Relaxed point defects in KAgCuNbSe4 (Ama2)

Each is one defect in a periodic cell, named by the atoms that it adds and removes. Nearby atoms may have rearranged, and its site needn't be the most stable one. Unless it was free, the lattice is the bulk crystal's, which may come from another functional.

Nb in place of one Ag atom (Ag5Cu6K6Nb7Se24, charge +2), loosely relaxed in r2SCAN+rVV10:
48
Lattice="-7.8446 0 5.6636 0 9.7152 -2.8318 -7.8446 0 -11.3272" pbc="T T T"
Nb -7.834 9.705 -12.607
Se -8.025 7.486 -11.425
Cu -6.031 7.583 -9.985
Nb -9.798 2.235 -9.942
Se -6.141 5.59 -8.618
Se -13.871 9.54 -8.642
Se -5.938 9.523 -8.578
Se -11.762 2.243 -8.535
Se -7.716 2.172 -8.489
Se -13.777 5.518 -8.501
K -9.719 6.309 -8.417
Cu -9.791 2.147 -7.134
Nb -13.724 7.472 -7.122
Nb -5.958 7.488 -7.14
Ag -3.878 9.671 -6.871
Ag -7.92 9.713 -6.816
Se -9.798 4.158 -5.791
Se -3.924 7.3 -5.794
Se -9.938 0.222 -5.714
K -13.53 3.569 -5.678
K -5.756 3.555 -5.633
Se -7.854 7.428 -5.594
Se -11.823 7.491 -5.629
Nb -9.838 2.269 -4.298
Cu -5.809 7.42 -4.293
Ag -11.985 0.142 -3.963
Se -7.854 2.354 -2.883
K -2.249 6.082 -2.885
K -9.703 6.2 -2.85
Se -5.693 9.425 -2.941
Se -11.794 2.444 -2.825
Se -5.81 5.496 -2.84
Se -3.834 2.225 -2.735
Cu -9.799 2.296 -1.454
Cu -1.791 2.285 -1.445
Nb -5.834 7.453 -1.446
Ag -3.71 9.579 -1.15
Se -1.797 0.168 -0.141
Se -9.769 0.266 -0.145
K -6.061 3.455 -0.069
Se -7.87 7.424 -0.072
Se -9.824 4.192 0.011
Se -1.798 4.186 0.021
Se -3.931 7.349 0.122
Nb -9.768 2.214 1.384
Cu -5.991 7.425 1.377
Ag -7.737 0.027 1.533
Se -7.74 2.319 2.783

Nb in place of one Ag atom (Ag5Cu6K6Nb7Se24, charge +1, atomic moments summing to 0.8 μB), loosely relaxed in r2SCAN+rVV10:
48
Lattice="-7.8446 0 5.6636 0 9.7152 -2.8318 -7.8446 0 -11.3272" pbc="T T T"
Nb -7.814 9.712 -12.591
Se -7.998 7.477 -11.408
Cu -6.015 7.571 -9.977
Nb -9.766 2.268 -9.946
Se -11.76 2.274 -8.555
Se -6.14 5.585 -8.599
Se -13.856 9.507 -8.635
Se -5.948 9.521 -8.575
Se -7.733 2.182 -8.455
Se -13.806 5.478 -8.533
K -9.765 6.278 -8.45
Cu -9.812 2.17 -7.118
Nb -13.738 7.436 -7.134
Nb -5.96 7.49 -7.138
Ag -3.889 9.673 -6.881
Ag -7.938 9.713 -6.826
Se -9.827 4.172 -5.762
Se -3.92 7.303 -5.795
Se -9.967 0.234 -5.703
K -13.614 3.545 -5.691
K -5.775 3.536 -5.65
Se -7.856 7.43 -5.592
Se -11.816 7.457 -5.639
Nb -9.861 2.271 -4.289
Cu -5.806 7.423 -4.295
Ag -12.006 0.135 -3.926
Se -7.861 2.354 -2.887
K -2.161 6.125 -2.866
K -9.695 6.21 -2.851
Se -5.686 9.428 -2.945
Se -3.855 2.24 -2.764
Se -11.808 2.453 -2.806
Se -5.794 5.493 -2.849
Cu -9.803 2.305 -1.452
Cu -1.83 2.298 -1.454
Nb -5.815 7.455 -1.452
Ag -3.699 9.593 -1.139
Se -9.778 0.266 -0.154
Se -1.786 0.201 -0.124
Se -7.847 7.418 -0.076
K -6.019 3.465 -0.036
Se -9.794 4.199 0.019
Se -1.76 4.222 -0.008
Se -3.904 7.336 0.09
Nb -9.769 2.212 1.385
Cu -5.945 7.404 1.363
Ag -7.744 0.01 1.52
Se -7.755 2.287 2.788

Nb in place of one Cu atom (Ag6Cu5K6Nb7Se24, charge +2), relaxed in r2SCAN+rVV10:
48
Lattice="-7.8446 0 5.6636 0 9.7152 -2.8318 -7.8446 0 -11.3272" pbc="T T T"
Se -7.929 7.345 -11.347
Nb -5.861 7.721 -9.996
Nb -9.76 2.247 -9.941
Ag -7.726 0.02 -9.566
Se -5.799 5.626 -8.656
Se -13.727 9.411 -8.661
Se -13.638 5.475 -8.568
K -10.013 6.114 -8.561
Se -11.761 2.303 -8.528
Se -7.8 2.352 -8.454
Nb -13.73 7.447 -7.231
Cu -9.815 2.284 -7.103
Nb -5.898 7.57 -7.081
Ag -3.82 9.676 -6.802
Ag -8.022 9.686 -6.687
Se -5.956 0.01 -5.662
Se -9.877 0.278 -5.731
K -13.769 3.3 -5.747
Se -9.844 4.228 -5.682
Se -11.663 7.336 -5.727
Se -7.87 7.31 -5.704
Se -3.931 7.345 -5.698
K -5.827 3.554 -5.629
Nb -9.868 2.28 -4.274
Cu -5.897 7.371 -4.284
Ag -11.865 0.014 -3.931
Se -5.879 9.414 -2.992
K -2.212 6.15 -2.873
Se -7.899 2.347 -2.818
Se -3.901 2.273 -2.795
Se -11.865 2.351 -2.837
Se -5.878 5.466 -2.842
K -9.45 6.132 -2.786
Cu -1.89 2.246 -1.454
Nb -5.877 7.457 -1.473
Cu -9.891 2.284 -1.449
Ag -3.893 9.713 -1.265
Se -9.787 0.27 -0.12
Se -1.838 0.254 -0.078
Se -3.88 7.402 -0.054
K -5.865 3.369 -0.043
Se -9.909 4.219 -0.021
Se -1.918 4.189 -0.03
Se -7.849 7.397 -0.011
Cu -5.852 7.391 1.313
Nb -9.801 2.26 1.374
Ag -7.807 0.016 1.655
Se -7.796 2.365 2.777

Nb in place of one Cu atom (Ag6Cu5K6Nb7Se24, charge +1, atomic moments summing to 0.8 μB), relaxed in r2SCAN+rVV10:
48
Lattice="-7.8446 0 5.6636 0 9.7152 -2.8318 -7.8446 0 -11.3272" pbc="T T T"
Se -7.934 7.296 -11.443
Nb -5.902 7.69 -10.025
Nb -9.735 2.227 -9.921
Ag -7.692 0.014 -9.528
Se -5.901 5.611 -8.658
Se -13.721 9.389 -8.679
Se -13.655 5.421 -8.625
K -9.971 6.179 -8.553
Se -11.753 2.271 -8.539
Se -5.95 9.691 -8.512
Se -7.799 2.337 -8.411
Nb -13.716 7.397 -7.27
Cu -9.827 2.242 -7.085
Nb -5.912 7.557 -7.095
Se -9.886 0.264 -5.685
K -13.767 3.37 -5.731
K -5.816 3.557 -5.66
Se -9.886 4.21 -5.69
Se -11.68 7.342 -5.741
Se -7.877 7.322 -5.681
Se -3.917 7.336 -5.724
Nb -9.879 2.28 -4.257
Cu -5.878 7.367 -4.296
Ag -11.912 0.041 -3.886
Ag -3.866 0.004 -3.901
Ag -7.985 -0.001 -3.833
Se -5.861 9.417 -3.015
Se -5.871 5.465 -2.854
K -2.139 6.187 -2.853
Se -11.865 2.39 -2.815
Se -7.907 2.385 -2.81
K -9.538 6.158 -2.805
Se -3.884 2.319 -2.749
Nb -5.87 7.458 -1.496
Cu -9.889 2.322 -1.424
Cu -1.851 2.254 -1.428
Ag -3.869 9.691 -1.285
Se -1.8 0.249 -0.074
Se -9.846 0.294 -0.111
Se -3.877 7.383 -0.071
K -5.843 3.366 -0.039
Se -9.892 4.241 0.019
Se -1.873 4.186 0.007
Se -7.848 7.403 -0.048
Cu -5.854 7.369 1.283
Nb -9.807 2.266 1.397
Ag -7.825 0.008 1.585
Se -7.781 2.331 2.771

One Cu vacancy (Ag12Cu11K12Nb12Se48, charge -1), loosely relaxed in r2SCAN+rVV10:
95
Lattice="-7.8446 9.7152 8.4954 -7.8446 -9.7152 8.4954 7.8446 9.7152 8.4954" pbc="T T T"
Se 0.015 2.319 2.809
Cu -1.954 2.265 4.205
Se -1.96 0.263 5.541
K 1.977 3.492 5.649
Se -1.978 4.204 5.633
Nb -1.966 2.242 7.031
Cu -5.87 7.4 7.028
Cu 1.994 7.416 7.034
Nb -5.886 -2.274 7.068
Ag -3.899 -0.054 7.345
Se -3.909 -2.396 8.448
Se -5.886 9.41 8.367
Se 1.969 9.419 8.378
K -5.864 -6.043 8.539
Se -3.937 2.299 8.48
Se 0.015 2.32 8.474
Se -5.872 5.466 8.47
Se 1.983 5.481 8.481
K -1.924 6.244 8.474
Cu -1.959 2.269 9.867
Nb -5.88 7.432 9.861
Nb 1.967 7.444 9.875
Ag -7.844 9.698 10.148
Ag -3.914 9.694 10.122
Ag 0.004 9.697 10.145
Ag 3.926 9.699 10.148
Se -5.884 -0.396 11.139
Se -9.786 0.262 11.207
Se -1.974 0.267 11.212
K -9.646 -3.432 11.305
K -5.872 3.327 11.325
Se -9.797 4.201 11.294
Se -1.962 4.206 11.304
Se -7.856 7.364 11.311
Se -3.9 7.371 11.306
Se -0.013 7.374 11.316
Se 3.936 7.38 11.331
Se -3.927 12.023 11.297
Se 0.026 12.027 11.306
Se 3.907 12.025 11.316
Se -5.858 -4.274 11.382
K 1.96 3.468 11.356
Nb -5.872 -2.299 12.688
Nb -9.793 2.242 12.693
Nb -1.969 2.244 12.701
Cu -5.874 7.405 12.697
Cu 1.957 7.453 12.725
Cu -1.952 11.984 12.692
Ag -7.756 0.011 12.925
Ag -4.011 0.027 12.919
Ag -11.764 -0.008 12.961
Se -5.886 9.415 14.033
Se -1.956 9.979 14.029
Se -11.741 -2.339 14.134
Se -3.883 -2.295 14.149
Se -11.772 2.319 14.139
Se -7.817 2.323 14.139
Se -3.947 2.331 14.146
Se -5.885 5.473 14.129
Se 1.942 5.494 14.117
Se 1.955 9.445 14.077
K 1.966 13.125 14.147
Se -1.954 13.92 14.121
Se -7.848 -2.312 14.159
Se 0.006 2.312 14.151
K -9.904 6.265 14.194
K -1.806 6.26 14.195
Cu -9.791 2.284 15.52
Cu -1.975 2.282 15.53
Nb -5.881 7.434 15.526
Nb -1.958 11.958 15.519
Ag -7.848 9.694 15.811
Ag -3.916 9.697 15.796
Ag -0.028 9.657 15.846
Se -9.79 0.266 16.853
Se -1.964 0.269 16.866
K -5.88 3.441 16.988
Se -9.784 4.206 16.962
Se -1.98 4.21 16.969
Se 0.004 7.328 16.974
Se -7.85 7.366 16.986
Se -3.896 7.368 16.964
Se -3.937 12.031 16.964
Se 0.014 12.019 16.966
K -2.002 15.962 16.967
Nb -9.794 2.241 18.351
Nb -1.965 2.246 18.36
Cu -5.863 7.408 18.361
Cu -1.963 11.977 18.355
Se -5.888 9.419 19.697
Se -5.849 5.473 19.793
K -10.061 6.28 19.789
Nb -5.876 7.435 21.186
Ag -7.851 9.693 21.478
Se -7.853 7.352 22.631

One K vacancy (Ag12Cu12K11Nb12Se48, charge -1), relaxed in r2SCAN+rVV10:
95
Lattice="-7.8446 9.7152 8.4954 -7.8446 -9.7152 8.4954 7.8446 9.7152 8.4954" pbc="T T T"
Ag 0.026 0.07 1.647
Se -0.014 2.426 2.762
Cu -1.934 2.31 4.191
Se -1.949 0.299 5.535
K 1.948 3.448 5.629
Se -1.99 4.239 5.642
Nb -5.88 -2.29 7.032
Nb -1.978 2.273 7.029
Cu -5.92 7.406 7.037
Cu 1.996 7.41 7.04
Ag -3.92 -0.011 7.296
Ag 0.005 0.034 7.312
Se -5.887 9.425 8.362
Se 1.963 9.415 8.383
Se -3.893 -2.335 8.468
Se -7.813 2.303 8.49
Se -3.959 2.324 8.466
Se -0.004 2.362 8.484
Se -5.899 5.489 8.49
Se 1.99 5.475 8.471
K -1.981 6.287 8.495
Cu -5.862 -2.299 9.871
Cu -1.987 2.3 9.865
Nb 1.97 7.436 9.87
Nb -5.89 7.474 9.869
Ag 3.931 9.696 10.149
Ag -3.952 9.782 10.148
Ag -0.012 9.674 10.153
Se -5.893 -0.287 11.2
Se -9.828 0.267 11.212
Se -1.951 0.292 11.205
Se -5.867 -4.214 11.309
K -9.754 -3.481 11.307
K -5.875 3.482 11.336
Se -9.775 4.218 11.298
Se -2.021 4.241 11.291
Se -0.013 7.341 11.308
Se -7.865 7.443 11.322
Se -3.91 7.432 11.316
Se 3.942 7.368 11.321
Se 0.076 11.99 11.342
Se -3.874 12.125 11.297
K 1.969 3.459 11.364
Se 3.88 12.006 11.356
Nb -5.878 -2.264 12.702
Nb -9.786 2.253 12.699
Nb -1.992 2.276 12.693
Cu 1.96 7.381 12.709
Cu -5.884 7.455 12.708
Cu -1.922 12.006 12.7
Ag -11.778 0.024 13.023
Ag -7.859 -0.031 12.974
Ag -3.924 -0.002 12.957
Ag 0.007 0.047 13.009
Se 1.957 9.411 14.028
Se -5.88 9.462 14.039
Se -1.958 9.995 14.039
Se -3.887 -2.326 14.141
Se -7.792 2.306 14.122
Se -3.983 2.324 14.124
Se -5.898 5.517 14.144
Se 1.961 5.468 14.143
Se -1.896 13.937 14.147
Se -7.849 -2.35 14.165
Se -11.772 -2.331 14.151
Se -11.737 2.367 14.164
Se -0.036 2.386 14.153
K -9.848 6.217 14.184
K -1.852 6.213 14.183
K 1.948 13.174 14.15
Cu -9.749 2.305 15.532
Cu -2.019 2.315 15.527
Nb -5.885 7.483 15.535
Nb -1.939 11.97 15.534
Ag -3.921 9.738 15.809
Ag 0.002 9.689 15.811
Se -9.806 0.293 16.876
Se -1.964 0.304 16.871
K -5.88 3.454 17.007
Se -9.57 4.225 16.971
Se -2.194 4.237 16.963
Se -7.859 7.427 16.983
Se -3.907 7.413 16.977
Se -0.007 7.365 16.983
Se -3.924 12.066 16.974
K -1.95 15.998 16.998
Nb -9.74 2.274 18.368
Nb -2.015 2.288 18.359
Cu -5.881 7.455 18.364
Cu -1.951 11.991 18.366
Se -5.882 9.458 19.717
Se -5.879 5.508 19.79
K -9.933 6.208 19.799
Nb -5.894 7.468 21.191
Se -7.88 7.397 22.621
